Relaxed structures from a DFT study of SiI4 adsorbed on bare NiAl(110)

They can include metastable forms and reference structures, such as a clean host or a free molecule. Learned potentials proposed many of the starting structures, and made any amorphous part.

A slab (Al32I4Ni32Si), relaxed in r2SCAN+rVV10 with the first 32 atoms held:
69
Lattice="11.4299 0 0 -5.7149 8.0822 0 0 0 27" pbc="T T F"
Al 1.429 0 5
Al 4.286 0 5
Al 7.144 0 5
Al 10.001 0 5
Ni 0 2.021 5
Ni 2.857 2.021 5
Ni 5.715 2.021 5
Ni 8.572 2.021 5
Al -1.429 4.041 5
Al 1.429 4.041 5
Al 4.286 4.041 5
Al 7.144 4.041 5
Ni -2.857 6.062 5
Ni 0 6.062 5
Ni 2.857 6.062 5
Ni 5.715 6.062 5
Ni 0 0 7.021
Ni 2.857 0 7.021
Ni 5.715 0 7.021
Ni 8.572 0 7.021
Al -1.429 2.021 7.021
Al 1.429 2.021 7.021
Al 4.286 2.021 7.021
Al 7.144 2.021 7.021
Ni -2.857 4.041 7.021
Ni 0 4.041 7.021
Ni 2.857 4.041 7.021
Ni 5.715 4.041 7.021
Al -4.286 6.062 7.021
Al -1.429 6.062 7.021
Al 1.429 6.062 7.021
Al 4.286 6.062 7.021
Al 1.43 0.002 9.033
Al 10 0.004 9.031
Ni -0.002 2.024 9.007
Ni 2.861 2.026 9.04
Ni 5.723 2.026 9.006
Ni 8.566 2.016 9.017
Al -1.435 4.041 9.039
Al 7.149 4.042 9.041
Ni -2.858 6.066 9.015
Ni -0.005 6.058 9.012
Ni 2.858 6.057 9.039
Ni 5.721 6.056 9.001
Al -1.426 8.08 9.031
Al 1.425 8.081 9.033
Al 1.447 4.042 9.075
Al 4.272 4.041 9.067
Ni 0.001 0.01 10.938
Ni 2.854 0.005 10.942
Ni -0.022 4.039 10.94
Ni 5.731 4.045 10.947
Ni 0 8.074 10.941
Ni 2.854 8.079 10.943
Ni -2.857 4.042 10.954
Al 1.405 2.005 11.111
Al 4.322 1.974 11.089
Al 9.988 2.019 11.135
Ni 2.871 4.042 11.097
Al -4.282 6.069 11.146
Al -1.438 6.066 11.143
Al 1.399 6.079 11.112
Al 4.318 6.11 11.083
Al 7.141 2.014 11.153
I 3.65 4.052 13.637
I 0.4 1.957 14.8
I 0.3 5.973 14.836
Si 1.673 3.995 15.288
I 2.504 3.983 17.592

A slab (Al32I4Ni32Si), relaxed in r2SCAN+rVV10 with the first 32 atoms held:
69
Lattice="11.4299 0 0 -5.7149 8.0822 0 0 0 27" pbc="T T F"
Al 1.429 0 5
Al 4.286 0 5
Al 7.144 0 5
Al 10.001 0 5
Ni 0 2.021 5
Ni 2.857 2.021 5
Ni 5.715 2.021 5
Ni 8.572 2.021 5
Al -1.429 4.041 5
Al 1.429 4.041 5
Al 4.286 4.041 5
Al 7.144 4.041 5
Ni -2.857 6.062 5
Ni 0 6.062 5
Ni 2.857 6.062 5
Ni 5.715 6.062 5
Ni 0 0 7.021
Ni 2.857 0 7.021
Ni 5.715 0 7.021
Ni 8.572 0 7.021
Al -1.429 2.021 7.021
Al 1.429 2.021 7.021
Al 4.286 2.021 7.021
Al 7.144 2.021 7.021
Ni -2.857 4.041 7.021
Ni 0 4.041 7.021
Ni 2.857 4.041 7.021
Ni 5.715 4.041 7.021
Al -4.286 6.062 7.021
Al -1.429 6.062 7.021
Al 1.429 6.062 7.021
Al 4.286 6.062 7.021
Al 4.287 -0.001 9.041
Al 7.143 0.001 9.039
Al 9.999 0.001 9.041
Ni -0.002 2.022 9.008
Ni 2.856 2.018 9.017
Ni 5.715 2.021 9.012
Ni 8.574 2.021 9.014
Al -1.428 4.041 9.042
Al 4.276 4.041 9.049
Al 7.145 4.041 9.041
Ni -2.854 6.062 9.014
Ni -0.001 6.061 9.01
Ni 2.855 6.064 9.016
Ni 5.713 6.061 9.012
Al -4.286 8.08 9.038
Al 1.435 4.041 9.055
Ni 5.717 0.003 10.945
Ni 8.571 0 10.948
Ni -2.856 4.041 10.949
Ni -0.002 4.039 10.949
Ni 5.711 4.042 10.939
Ni -2.859 8.081 10.949
Ni 5.716 8.078 10.943
Ni 2.86 4.04 10.993
Al 1.417 2.005 11.121
Al 4.295 2.011 11.129
Al 7.147 2.023 11.138
Al 10.001 2.018 11.148
Al -4.282 6.059 11.134
Al -1.425 6.063 11.147
Al 1.418 6.075 11.127
Al 4.29 6.071 11.131
I 2.279 3.994 14.34
I 5.735 2.113 14.902
I 5.593 6.109 14.855
Si 4.424 4.074 15.541
I 4.06 4.098 17.952

A slab (Al32I4Ni32Si), relaxed in r2SCAN+rVV10 with the first 32 atoms held:
69
Lattice="11.4299 0 0 -5.7149 8.0822 0 0 0 27" pbc="T T F"
Al 1.429 0 5
Al 4.286 0 5
Al 7.144 0 5
Al 10.001 0 5
Ni 0 2.021 5
Ni 2.857 2.021 5
Ni 5.715 2.021 5
Ni 8.572 2.021 5
Al -1.429 4.041 5
Al 1.429 4.041 5
Al 4.286 4.041 5
Al 7.144 4.041 5
Ni -2.857 6.062 5
Ni 0 6.062 5
Ni 2.857 6.062 5
Ni 5.715 6.062 5
Ni 0 0 7.021
Ni 2.857 0 7.021
Ni 5.715 0 7.021
Ni 8.572 0 7.021
Al -1.429 2.021 7.021
Al 1.429 2.021 7.021
Al 4.286 2.021 7.021
Al 7.144 2.021 7.021
Ni -2.857 4.041 7.021
Ni 0 4.041 7.021
Ni 2.857 4.041 7.021
Ni 5.715 4.041 7.021
Al -4.286 6.062 7.021
Al -1.429 6.062 7.021
Al 1.429 6.062 7.021
Al 4.286 6.062 7.021
Al 1.427 0.001 9.042
Al 4.284 0.001 9.043
Al 10.004 0.001 9.041
Ni 0.002 2.022 9.015
Ni 2.856 2.022 9.013
Ni 5.716 2.022 9.014
Ni 8.57 2.022 9.017
Al -1.427 4.041 9.04
Al 1.429 4.042 9.044
Al 4.286 4.042 9.04
Al 7.142 4.043 9.043
Ni -2.86 6.061 9.01
Ni 0 6.061 9.011
Ni 2.858 6.062 9.018
Ni 5.717 6.063 9.014
Al 1.429 8.081 9.038
Ni 5.719 -0.001 10.942
Ni -0.001 4.041 10.949
Ni 2.86 4.043 10.949
Ni 5.714 4.038 10.947
Ni 8.573 4.037 10.945
Ni -2.864 8.081 10.947
Ni 2.856 8.079 10.94
Ni -5.712 8.081 10.951
Al -1.425 2.018 11.137
Al 1.43 2.023 11.145
Al 4.283 2.024 11.131
Al -1.431 6.056 11.131
Al 1.426 6.06 11.145
Al 4.292 6.061 11.138
Al 7.144 6.057 11.146
Al 7.142 2.017 11.153
I 7.477 2.321 14.599
I -1.451 8.067 14.745
I 2.176 6.431 14.879
Si 6.545 0.266 15.575
I 6.549 0.453 18.005

A slab (Al32I4Ni32Si), relaxed in r2SCAN+rVV10 with the first 32 atoms held:
69
Lattice="11.4299 0 0 -5.7149 8.0822 0 0 0 27" pbc="T T F"
Al 1.429 0 5
Al 4.286 0 5
Al 7.144 0 5
Al 10.001 0 5
Ni 0 2.021 5
Ni 2.857 2.021 5
Ni 5.715 2.021 5
Ni 8.572 2.021 5
Al -1.429 4.041 5
Al 1.429 4.041 5
Al 4.286 4.041 5
Al 7.144 4.041 5
Ni -2.857 6.062 5
Ni 0 6.062 5
Ni 2.857 6.062 5
Ni 5.715 6.062 5
Ni 0 0 7.021
Ni 2.857 0 7.021
Ni 5.715 0 7.021
Ni 8.572 0 7.021
Al -1.429 2.021 7.021
Al 1.429 2.021 7.021
Al 4.286 2.021 7.021
Al 7.144 2.021 7.021
Ni -2.857 4.041 7.021
Ni 0 4.041 7.021
Ni 2.857 4.041 7.021
Ni 5.715 4.041 7.021
Al -4.286 6.062 7.021
Al -1.429 6.062 7.021
Al 1.429 6.062 7.021
Al 4.286 6.062 7.021
Ni 0.003 2.005 8.977
Al -1.452 4.03 9.001
Al 1.442 4.026 9.025
Al 4.278 3.996 9.04
Al 7.154 4.004 9.005
Ni 5.724 6.013 9.046
Ni -2.875 6.055 9.022
Al -4.327 8.069 9.034
Al -1.411 8.063 9.02
Al 4.323 8.053 9.05
Ni 2.841 1.995 9.056
Ni 5.707 1.998 9.082
Ni 8.583 1.973 9.067
Ni -0.014 6.049 9.072
Ni 2.876 6.043 9.089
Al 1.425 8.043 9.06
Ni -0.044 4.027 10.873
Ni 5.75 4.008 10.944
Ni -2.882 8.029 10.938
Ni 8.623 0.009 10.973
Al -1.373 2.042 11.047
Ni 2.841 4.035 11.017
Ni 8.594 3.992 10.971
Ni -0.042 8.058 11.041
Al 7.135 1.93 11.073
Al 1.391 2.034 11.092
Al 4.24 1.959 11.126
Al -4.261 6.027 11.056
Al -1.469 6.015 11.114
Al 1.416 6.025 11.08
Al 4.312 5.985 11.055
Ni -5.622 8.061 11.247
Si 1.824 0.008 12.889
I 7.113 3.87 13.199
I 4.083 7.71 13.268
I 0.151 6.853 13.43
I 2.962 3.287 13.467

A slab (Al32I4Ni32Si), relaxed in rev-vdW-DF2 with the first 32 atoms held:
69
Lattice="11.5225 0 0 -5.7612 8.1476 0 0 0 27.2187" pbc="T T F"
Al 1.441 0 5.04
Al 4.321 0 5.04
Al 7.202 0 5.04
Al 10.082 0 5.04
Ni 0 2.037 5.04
Ni 2.88 2.037 5.04
Ni 5.761 2.037 5.04
Ni 8.641 2.037 5.04
Al -1.441 4.074 5.04
Al 1.441 4.074 5.04
Al 4.321 4.074 5.04
Al 7.202 4.074 5.04
Ni -2.88 6.111 5.04
Ni 0 6.111 5.04
Ni 2.88 6.111 5.04
Ni 5.761 6.111 5.04
Ni 0 0 7.078
Ni 2.88 0 7.078
Ni 5.761 0 7.078
Ni 8.641 0 7.078
Al -1.441 2.037 7.078
Al 1.441 2.037 7.078
Al 4.321 2.037 7.078
Al 7.202 2.037 7.078
Ni -2.88 4.074 7.078
Ni 0 4.074 7.078
Ni 2.88 4.074 7.078
Ni 5.761 4.074 7.078
Al -4.321 6.111 7.078
Al -1.441 6.111 7.078
Al 1.441 6.111 7.078
Al 4.321 6.111 7.078
Ni -2.866 6.122 9.048
Ni -0.004 2.02 9.116
Ni 8.646 2.018 9.132
Ni 2.893 2.051 9.089
Ni 5.75 2.052 9.09
Al -1.441 4.072 9.114
Al 1.437 4.073 9.101
Al 4.323 4.086 9.11
Al 7.204 4.075 9.107
Ni -0.016 6.122 9.052
Ni 2.865 6.113 9.142
Al -4.33 8.147 9.126
Al -1.44 8.144 9.07
Al 1.447 8.146 9.122
Ni 5.778 6.113 9.152
Al 4.322 8.144 9.157
Ni 0.002 4.035 11.036
Ni 8.643 4.032 11.044
Ni -2.835 8.13 11.008
Ni -0.047 8.129 11.008
Ni 2.852 4.066 11.07
Ni 5.785 4.072 11.083
Al 4.316 6.147 11.138
Al 1.477 2.03 11.164
Al 4.319 1.972 11.181
Al 7.161 2.036 11.162
Al 10.087 2.009 11.209
Al -4.23 6.072 11.175
Al -1.442 6.091 11.232
Al 1.355 6.07 11.166
Ni -5.72 8.125 11.191
Ni 2.838 8.131 11.18
I 4.323 4.262 13.332
I -5.255 7.968 13.803
I 2.287 8.034 13.771
I -1.421 3.151 13.958
Si 10.045 0.85 15.266

A slab (Al32I4Ni32Si), relaxed in vdW-DF2 with the first 32 atoms held:
69
Lattice="11.7522 0 0 -5.8761 8.3101 0 0 0 27.7614" pbc="T T F"
Al 1.469 0 5.141
Al 4.407 0 5.141
Al 7.346 0 5.141
Al 10.283 0 5.141
Ni 0 2.078 5.141
Ni 2.938 2.078 5.141
Ni 5.876 2.078 5.141
Ni 8.814 2.078 5.141
Al -1.469 4.155 5.141
Al 1.469 4.155 5.141
Al 4.407 4.155 5.141
Al 7.346 4.155 5.141
Ni -2.938 6.233 5.141
Ni 0 6.233 5.141
Ni 2.938 6.233 5.141
Ni 5.876 6.233 5.141
Ni 0 0 7.219
Ni 2.938 0 7.219
Ni 5.876 0 7.219
Ni 8.814 0 7.219
Al -1.469 2.078 7.219
Al 1.469 2.078 7.219
Al 4.407 2.078 7.219
Al 7.346 2.078 7.219
Ni -2.938 4.155 7.219
Ni 0 4.155 7.219
Ni 2.938 4.155 7.219
Ni 5.876 4.155 7.219
Al -4.407 6.233 7.219
Al -1.469 6.233 7.219
Al 1.469 6.233 7.219
Al 4.407 6.233 7.219
Ni 2.939 6.233 9.25
Al 1.47 0 9.313
Al 4.407 -0.001 9.311
Al 7.344 0 9.313
Al 10.283 0.001 9.311
Ni 0 2.076 9.253
Ni 2.94 2.076 9.25
Ni 5.877 2.076 9.253
Ni 8.812 2.077 9.254
Al -1.473 4.155 9.31
Al 1.47 4.155 9.305
Al 4.41 4.155 9.312
Al 7.346 4.155 9.312
Ni -2.94 6.233 9.254
Ni -0.001 6.232 9.254
Ni 5.878 6.234 9.252
Ni -0.001 0.002 11.281
Ni 2.939 0 11.281
Ni 8.815 0 11.282
Ni 0.002 4.155 11.269
Ni 2.934 4.155 11.272
Ni 5.881 4.156 11.281
Ni 8.812 4.155 11.283
Ni -0.002 8.308 11.282
Al 1.471 2.078 11.474
Al 4.408 2.075 11.472
Al 7.343 2.075 11.483
Al 10.28 2.079 11.474
Al -4.408 6.235 11.483
Al -1.472 6.232 11.476
Al 1.471 6.233 11.475
Al 4.408 6.235 11.47
I 0.791 1.993 15.412
I 4.243 4.205 15.374
I 0.612 6.109 15.448
Si 1.89 4.096 16.27
I 1.917 4.072 18.777

A slab (Al32I4Ni32Si), relaxed in rev-vdW-DF2 with the first 32 atoms held:
69
Lattice="11.5225 0 0 -5.7612 8.1476 0 0 0 27.2187" pbc="T T F"
Al 1.441 0 5.04
Al 4.321 0 5.04
Al 7.202 0 5.04
Al 10.082 0 5.04
Ni 0 2.037 5.04
Ni 2.88 2.037 5.04
Ni 5.761 2.037 5.04
Ni 8.641 2.037 5.04
Al -1.441 4.074 5.04
Al 1.441 4.074 5.04
Al 4.321 4.074 5.04
Al 7.202 4.074 5.04
Ni -2.88 6.111 5.04
Ni 0 6.111 5.04
Ni 2.88 6.111 5.04
Ni 5.761 6.111 5.04
Ni 0 0 7.078
Ni 2.88 0 7.078
Ni 5.761 0 7.078
Ni 8.641 0 7.078
Al -1.441 2.037 7.078
Al 1.441 2.037 7.078
Al 4.321 2.037 7.078
Al 7.202 2.037 7.078
Ni -2.88 4.074 7.078
Ni 0 4.074 7.078
Ni 2.88 4.074 7.078
Ni 5.761 4.074 7.078
Al -4.321 6.111 7.078
Al -1.441 6.111 7.078
Al 1.441 6.111 7.078
Al 4.321 6.111 7.078
Al 4.314 0.014 9.121
Al 7.195 0.018 9.093
Ni 0.017 2.024 9.116
Ni 2.866 2.036 9.081
Ni 8.648 2.049 9.13
Ni 5.742 2.051 9.126
Al -1.408 4.078 9.101
Al 1.417 4.087 9.102
Al 4.334 4.094 9.079
Al 7.195 4.092 9.106
Ni -2.872 6.108 9.14
Ni 0.01 6.128 9.118
Ni 2.856 6.121 9.108
Al -4.312 8.144 9.093
Al 4.314 8.136 9.111
Ni 5.752 6.126 9.188
Ni -2.829 4.097 11.035
Ni 2.893 4.069 11.047
Ni 5.755 0.038 11.079
Ni 8.636 0.011 11.068
Al 10.102 1.976 11.124
Al 1.458 2.094 11.139
Al 7.191 2.115 11.123
Ni 5.73 4.06 11.092
Ni -5.748 8.138 11.063
Ni -2.904 8.125 11.106
Al 4.281 2.043 11.156
Al 1.444 6.126 11.172
Al 4.277 6.13 11.242
Al 7.205 6.062 11.191
Al -1.422 6.184 11.159
Ni 0.028 4.118 11.253
Si 1.759 4.173 12.964
I 7.208 0.347 13.34
I 1.438 0.394 13.338
I -1.674 3.686 13.372
I 5.846 4.901 13.583

A slab (Al32I4Ni32Si), relaxed in vdW-DF2 with the first 32 atoms held:
69
Lattice="11.7522 0 0 -5.8761 8.3101 0 0 0 27.7614" pbc="T T F"
Al 1.469 0 5.141
Al 4.407 0 5.141
Al 7.346 0 5.141
Al 10.283 0 5.141
Ni 0 2.078 5.141
Ni 2.938 2.078 5.141
Ni 5.876 2.078 5.141
Ni 8.814 2.078 5.141
Al -1.469 4.155 5.141
Al 1.469 4.155 5.141
Al 4.407 4.155 5.141
Al 7.346 4.155 5.141
Ni -2.938 6.233 5.141
Ni 0 6.233 5.141
Ni 2.938 6.233 5.141
Ni 5.876 6.233 5.141
Ni 0 0 7.219
Ni 2.938 0 7.219
Ni 5.876 0 7.219
Ni 8.814 0 7.219
Al -1.469 2.078 7.219
Al 1.469 2.078 7.219
Al 4.407 2.078 7.219
Al 7.346 2.078 7.219
Ni -2.938 4.155 7.219
Ni 0 4.155 7.219
Ni 2.938 4.155 7.219
Ni 5.876 4.155 7.219
Al -4.407 6.233 7.219
Al -1.469 6.233 7.219
Al 1.469 6.233 7.219
Al 4.407 6.233 7.219
Al 7.35 0 9.247
Al 4.397 4.144 9.241
Ni 5.848 2.039 9.252
Ni 0.003 2.085 9.253
Ni 2.936 2.069 9.338
Ni 8.839 2.071 9.349
Al -1.471 4.141 9.318
Al 1.467 4.135 9.278
Al 7.369 4.148 9.284
Ni -2.924 6.227 9.302
Ni 0.012 6.238 9.257
Ni 2.918 6.233 9.281
Ni 5.875 6.221 9.335
Al -4.404 8.299 9.335
Al -1.488 8.305 9.303
Al 4.422 8.301 9.294
Ni 5.906 0.015 11.227
Ni 8.811 0.02 11.23
Ni 5.831 4.129 11.19
Al 7.293 2.128 11.338
Ni 2.967 4.144 11.33
Ni -2.896 8.26 11.347
Ni 5.821 8.279 11.313
Al 1.432 2.007 11.389
Ni 0.074 4.135 11.356
Ni 8.791 4.168 11.353
Al -1.429 6.189 11.366
Al 1.466 6.2 11.368
Al 4.366 6.179 11.438
Al 7.351 6.196 11.443
Al -1.44 2.059 11.517
Al 4.408 2.106 11.526
Si 1.57 4.116 13.178
I 1.516 7.906 13.684
I 5.774 6.849 13.901
I 3.373 0.784 13.961
I 9.177 3.304 13.963
